Relaxed structures from a DFT study of atomic N adsorbed on TiN(111), with a full layer of O in the places of the next N, and H on one O in three

They can include metastable forms and reference structures, such as a clean host or a free molecule. Learned potentials proposed many of the starting structures, and made any amorphous part.

A slab (H4N36O24Ti48), relaxed in r2SCAN+rVV10 with the first 48 atoms held:
112
Lattice="10.3475 0 0 -5.1737 8.9612 0 0 0 27" pbc="T T F"
O 1.725 0 5
O 6.898 0 5
O -0.862 1.494 5
O 4.311 1.494 5
O 1.725 2.987 5
O 6.898 2.987 5
O -0.862 4.481 5
O 4.311 4.481 5
O -3.449 5.974 5
O 1.725 5.974 5
O -0.862 7.468 5
O 4.311 7.468 5
Ti 3.449 0 5.95
Ti 8.623 0 5.95
Ti 0.862 1.494 5.95
Ti 6.036 1.494 5.95
Ti -1.725 2.987 5.95
Ti 3.449 2.987 5.95
Ti 0.862 4.481 5.95
Ti 6.036 4.481 5.95
Ti -1.725 5.974 5.95
Ti 3.449 5.974 5.95
Ti -4.311 7.468 5.95
Ti 0.862 7.468 5.95
N 0 0 7.17
N 5.174 0 7.17
N 2.587 1.494 7.17
N 7.761 1.494 7.17
N 0 2.987 7.17
N 5.174 2.987 7.17
N -2.587 4.481 7.17
N 2.587 4.481 7.17
N 0 5.974 7.17
N 5.174 5.974 7.17
N -2.587 7.468 7.17
N 2.587 7.468 7.17
Ti 1.725 0 8.389
Ti 6.898 0 8.389
Ti -0.862 1.494 8.389
Ti 4.311 1.494 8.389
Ti 1.725 2.987 8.389
Ti 6.898 2.987 8.389
Ti -0.862 4.481 8.389
Ti 4.311 4.481 8.389
Ti -3.449 5.974 8.389
Ti 1.725 5.974 8.389
Ti -0.862 7.468 8.389
Ti 4.311 7.468 8.389
N 0.868 1.49 9.617
N 6.028 1.498 9.619
N -1.718 2.985 9.619
N 3.457 2.982 9.619
N 0.868 4.46 9.603
N 6.044 4.494 9.597
N -1.722 5.982 9.613
N 3.444 5.978 9.619
N -4.306 7.474 9.613
N 0.856 7.471 9.617
N -1.727 8.958 9.609
N 3.429 8.956 9.603
Ti 7.743 1.485 10.839
Ti 5.203 3.038 10.825
Ti -2.583 4.494 10.83
Ti 2.588 4.462 10.839
Ti 0.021 5.933 10.808
Ti 5.183 5.985 10.83
Ti 5.127 8.959 10.809
Ti 5.128 0.011 10.874
Ti 2.619 1.46 10.874
Ti 0.023 2.961 10.854
Ti -2.567 7.503 10.887
Ti 2.553 7.475 10.854
N 4.337 1.538 12.033
N -0.856 7.442 12.031
N -3.475 8.954 12.031
N -0.857 1.501 12.069
N 1.713 2.986 12.07
N 6.881 2.992 12.069
N -0.857 4.479 12.061
N 4.324 4.468 12.069
N -3.442 5.987 12.052
N 1.728 5.982 12.068
N 4.307 7.471 12.061
N 1.73 8.951 12.07
Ti 0.93 1.401 13.21
Ti 6.026 1.418 13.218
Ti 3.388 2.941 13.218
Ti 8.541 2.993 13.243
Ti 3.495 5.907 13.243
Ti -1.698 5.964 13.233
Ti 0.748 7.481 13.21
Ti 6.014 7.486 13.233
Ti 8.684 0.084 13.277
Ti 0.904 4.575 13.277
Ti 6.088 4.571 13.272
O 7.753 1.492 14.247
O 2.589 4.473 14.247
O -2.584 4.495 14.259
O -0.026 5.974 14.271
O 5.185 5.984 14.259
O -5.16 8.938 14.271
O 2.577 1.501 14.358
O 0.003 2.982 14.362
O 5.176 2.991 14.376
O 2.58 7.467 14.362
O 0.011 8.956 14.359
Ti -1.817 8.802 14.614
H -0.001 2.958 15.324
H 5.181 3.001 15.339
H 2.56 7.451 15.324
O -2.161 8.207 16.268
H -2.612 7.429 16.602

A slab (H4N37O24Ti48), relaxed in rev-vdW-DF2 with the first 48 atoms held:
113
Lattice="10.362 0 0 -5.181 8.9737 0 0 0 27.0378" pbc="T T F"
O 1.727 0 5.007
O 6.908 0 5.007
O -0.863 1.496 5.007
O 4.317 1.496 5.007
O 1.727 2.991 5.007
O 6.908 2.991 5.007
O -0.863 4.487 5.007
O 4.317 4.487 5.007
O -3.454 5.982 5.007
O 1.727 5.982 5.007
O -0.863 7.479 5.007
O 4.317 7.479 5.007
Ti 3.454 0 5.958
Ti 8.635 0 5.958
Ti 0.863 1.496 5.958
Ti 6.045 1.496 5.958
Ti -1.727 2.991 5.958
Ti 3.454 2.991 5.958
Ti 0.863 4.487 5.958
Ti 6.045 4.487 5.958
Ti -1.727 5.982 5.958
Ti 3.454 5.982 5.958
Ti -4.317 7.479 5.958
Ti 0.863 7.479 5.958
N 0 0 7.18
N 5.181 0 7.18
N 2.591 1.496 7.18
N 7.772 1.496 7.18
N 0 2.991 7.18
N 5.181 2.991 7.18
N -2.591 4.487 7.18
N 2.591 4.487 7.18
N 0 5.982 7.18
N 5.181 5.982 7.18
N -2.591 7.479 7.18
N 2.591 7.479 7.18
Ti 1.727 0 8.401
Ti 6.908 0 8.401
Ti -0.863 1.496 8.401
Ti 4.317 1.496 8.401
Ti 1.727 2.991 8.401
Ti 6.908 2.991 8.401
Ti -0.863 4.487 8.401
Ti 4.317 4.487 8.401
Ti -3.454 5.982 8.401
Ti 1.727 5.982 8.401
Ti -0.863 7.479 8.401
Ti 4.317 7.479 8.401
N 0.877 1.485 9.627
N 6.036 1.502 9.63
N -1.718 2.99 9.631
N 3.463 2.987 9.63
N 0.87 4.466 9.616
N 6.056 4.507 9.617
N -1.728 5.992 9.627
N 3.448 5.99 9.631
N -4.309 7.482 9.627
N 0.848 7.484 9.627
N -1.729 8.97 9.625
N 3.432 8.969 9.616
Ti 5.214 3.048 10.836
Ti -2.568 4.493 10.842
Ti 0.016 5.935 10.809
Ti 5.175 6.005 10.842
Ti 5.132 8.964 10.809
Ti 5.139 0.024 10.887
Ti 2.632 1.471 10.887
Ti 7.755 1.491 10.855
Ti 0.034 2.955 10.854
Ti 2.594 4.471 10.855
Ti -2.571 7.512 10.916
Ti 2.542 7.489 10.854
N 4.344 1.542 12.047
N -0.845 7.426 12.033
N -3.509 8.964 12.033
N -0.853 1.508 12.076
N 1.72 2.99 12.078
N 6.892 2.996 12.08
N -0.852 4.481 12.074
N 4.33 4.476 12.08
N -3.44 6.007 12.088
N 1.732 5.998 12.076
N 4.306 7.486 12.073
N 1.729 8.967 12.078
Ti 0.936 1.415 13.216
Ti 6.032 1.425 13.237
Ti 3.399 2.945 13.237
Ti 0.757 7.501 13.216
Ti 8.694 0.076 13.275
Ti 8.55 3.011 13.264
Ti 0.9 4.576 13.275
Ti 6.096 4.576 13.266
Ti 3.513 5.919 13.264
Ti -1.73 6.083 13.373
Ti -4.228 7.526 13.374
O -0.001 0.007 14.285
O 7.775 1.499 14.258
O -2.575 4.482 14.268
O 2.591 4.492 14.257
O 0.006 5.985 14.285
O 5.169 5.994 14.268
O 2.568 1.531 14.396
O 0.001 2.992 14.38
O 5.185 2.999 14.406
N -2.607 7.449 14.444
O 2.59 7.479 14.38
O 0.042 8.972 14.396
Ti -1.73 8.969 15.032
H 0.007 2.965 15.352
H 5.21 3.042 15.378
H 2.563 7.47 15.352
O 3.487 0.06 16.855
H -2.07 8.384 17.468

A slab (H4N37O24Ti48), relaxed in vdW-DF2 with the first 48 atoms held:
113
Lattice="10.6041 0 0 -5.3021 9.1834 0 0 0 27.6696" pbc="T T F"
O 1.768 0 5.124
O 7.069 0 5.124
O -0.883 1.531 5.124
O 4.418 1.531 5.124
O 1.768 3.061 5.124
O 7.069 3.061 5.124
O -0.883 4.592 5.124
O 4.418 4.592 5.124
O -3.535 6.122 5.124
O 1.768 6.122 5.124
O -0.883 7.653 5.124
O 4.418 7.653 5.124
Ti 3.534 0 6.098
Ti 8.837 0 6.098
Ti 0.883 1.531 6.098
Ti 6.186 1.531 6.098
Ti -1.768 3.061 6.098
Ti 3.534 3.061 6.098
Ti 0.883 4.592 6.098
Ti 6.186 4.592 6.098
Ti -1.768 6.122 6.098
Ti 3.534 6.122 6.098
Ti -4.418 7.653 6.098
Ti 0.883 7.653 6.098
N 0 0 7.348
N 5.302 0 7.348
N 2.651 1.531 7.348
N 7.953 1.531 7.348
N 0 3.061 7.348
N 5.302 3.061 7.348
N -2.651 4.592 7.348
N 2.651 4.592 7.348
N 0 6.122 7.348
N 5.302 6.122 7.348
N -2.651 7.653 7.348
N 2.651 7.653 7.348
Ti 1.768 0 8.597
Ti 7.069 0 8.597
Ti -0.883 1.531 8.597
Ti 4.418 1.531 8.597
Ti 1.768 3.061 8.597
Ti 7.069 3.061 8.597
Ti -0.883 4.592 8.597
Ti 4.418 4.592 8.597
Ti -3.535 6.122 8.597
Ti 1.768 6.122 8.597
Ti -0.883 7.653 8.597
Ti 4.418 7.653 8.597
N 0.897 1.517 9.85
N 0.89 4.567 9.841
N 6.2 4.616 9.842
N -1.768 6.133 9.848
N -4.41 7.658 9.848
N 0.865 7.658 9.85
N -1.771 9.177 9.848
N 3.51 9.177 9.841
N 6.177 1.539 9.853
N -1.756 3.059 9.857
N 3.546 3.058 9.853
N 3.527 6.131 9.857
Ti 5.246 0.033 11.147
Ti 2.707 1.499 11.147
Ti 7.928 1.524 11.104
Ti 0.046 3.006 11.113
Ti 5.347 3.139 11.094
Ti -2.612 4.6 11.086
Ti 2.659 4.567 11.104
Ti 0.01 6.061 11.053
Ti 5.29 6.16 11.086
Ti 2.579 7.665 11.112
Ti 5.244 9.162 11.053
Ti -2.627 7.695 11.196
N 4.458 1.599 12.315
N -0.862 4.575 12.346
N -0.856 7.585 12.305
N 4.393 7.663 12.346
N -3.607 9.174 12.305
N -0.874 1.54 12.358
N 1.764 3.058 12.36
N 7.058 3.072 12.361
N 4.433 4.587 12.362
N 1.771 6.136 12.357
N -3.518 6.152 12.376
N 1.766 9.179 12.36
Ti 0.975 1.443 13.516
Ti 6.165 1.443 13.55
Ti 3.469 2.999 13.55
Ti 0.762 7.689 13.516
Ti 8.916 0.088 13.595
Ti 8.738 3.092 13.577
Ti 0.92 4.704 13.595
Ti 6.247 4.699 13.568
Ti 3.611 6.053 13.577
Ti -1.775 6.248 13.719
Ti -4.305 7.709 13.719
O 0.001 0.001 14.599
O 7.958 1.535 14.558
O -2.623 4.599 14.578
O 2.652 4.598 14.557
O 0 6.125 14.599
O 5.295 6.151 14.577
O 5.316 0.002 14.72
O 2.646 1.544 14.72
O 0.006 3.063 14.691
O 5.311 3.077 14.719
O 2.649 7.659 14.691
N -2.652 7.65 14.781
Ti 3.538 0.006 15.411
H 0.012 3.032 15.661
H 5.333 3.116 15.688
H 2.619 7.647 15.661
O 3.587 0.092 17.26
H -2.074 8.657 17.911

A slab (H4N37O24Ti48), relaxed in RPBE with the first 48 atoms held:
113
Lattice="10.4686 0 0 -5.2343 9.066 0 0 0 27.3159" pbc="T T F"
O 1.745 0 5.059
O 6.979 0 5.059
O -0.872 1.512 5.059
O 4.361 1.512 5.059
O 1.745 3.022 5.059
O 6.979 3.022 5.059
O -0.872 4.533 5.059
O 4.361 4.533 5.059
O -3.489 6.044 5.059
O 1.745 6.044 5.059
O -0.872 7.555 5.059
O 4.361 7.555 5.059
Ti 3.489 0 6.02
Ti 8.724 0 6.02
Ti 0.872 1.512 6.02
Ti 6.107 1.512 6.02
Ti -1.745 3.022 6.02
Ti 3.489 3.022 6.02
Ti 0.872 4.533 6.02
Ti 6.107 4.533 6.02
Ti -1.745 6.044 6.02
Ti 3.489 6.044 6.02
Ti -4.361 7.555 6.02
Ti 0.872 7.555 6.02
N 0 0 7.254
N 5.234 0 7.254
N 2.617 1.512 7.254
N 7.852 1.512 7.254
N 0 3.022 7.254
N 5.234 3.022 7.254
N -2.617 4.533 7.254
N 2.617 4.533 7.254
N 0 6.044 7.254
N 5.234 6.044 7.254
N -2.617 7.555 7.254
N 2.617 7.555 7.254
Ti 1.745 0 8.487
Ti 6.979 0 8.487
Ti -0.872 1.512 8.487
Ti 4.361 1.512 8.487
Ti 1.745 3.022 8.487
Ti 6.979 3.022 8.487
Ti -0.872 4.533 8.487
Ti 4.361 4.533 8.487
Ti -3.489 6.044 8.487
Ti 1.745 6.044 8.487
Ti -0.872 7.555 8.487
Ti 4.361 7.555 8.487
N 0.886 1.5 9.726
N 6.099 1.519 9.729
N -1.734 3.021 9.731
N 3.5 3.02 9.729
N 0.879 4.511 9.716
N 6.119 4.555 9.716
N -1.745 6.053 9.725
N 3.483 6.053 9.731
N -4.354 7.56 9.725
N 0.856 7.561 9.726
N -1.747 9.062 9.724
N 3.467 9.061 9.716
Ti 0.014 5.993 10.917
Ti 5.183 9.053 10.917
Ti 5.189 0.029 10.999
Ti 2.665 1.486 10.999
Ti 7.834 1.506 10.966
Ti 0.041 2.978 10.972
Ti 5.272 3.087 10.954
Ti -2.589 4.54 10.951
Ti 2.622 4.515 10.966
Ti 5.226 6.072 10.951
Ti -2.597 7.59 11.037
Ti 2.559 7.569 10.972
N -0.86 1.523 12.204
N 4.392 1.563 12.169
N 1.741 3.02 12.207
N 6.965 3.029 12.207
N -0.857 4.524 12.197
N 4.375 4.524 12.208
N -3.474 6.071 12.215
N 1.749 6.061 12.204
N -0.851 7.502 12.156
N 4.347 7.564 12.197
N -3.546 9.057 12.156
N 1.745 9.061 12.206
Ti 0.954 1.421 13.346
Ti 0.754 7.581 13.346
Ti 8.797 0.086 13.414
Ti 6.093 1.431 13.371
Ti 3.427 2.97 13.371
Ti 8.627 3.049 13.402
Ti 0.91 4.64 13.414
Ti 6.166 4.636 13.398
Ti 3.561 5.974 13.402
Ti -1.75 6.156 13.515
Ti -4.262 7.606 13.516
O 0.002 0.005 14.431
O 7.86 1.514 14.397
O -2.6 4.53 14.413
O 2.616 4.542 14.398
O 0.003 6.049 14.43
O 5.223 6.058 14.413
O 5.265 0.001 14.549
O 0.001 3.028 14.528
O 2.621 7.559 14.528
O 2.603 1.538 14.55
O 5.241 3.033 14.554
N -2.631 7.53 14.597
Ti -1.749 9.058 15.199
H 0.006 3.001 15.497
H 5.263 3.07 15.522
H 2.594 7.551 15.497
O 3.527 0.054 17.041
H -2.087 8.446 17.623
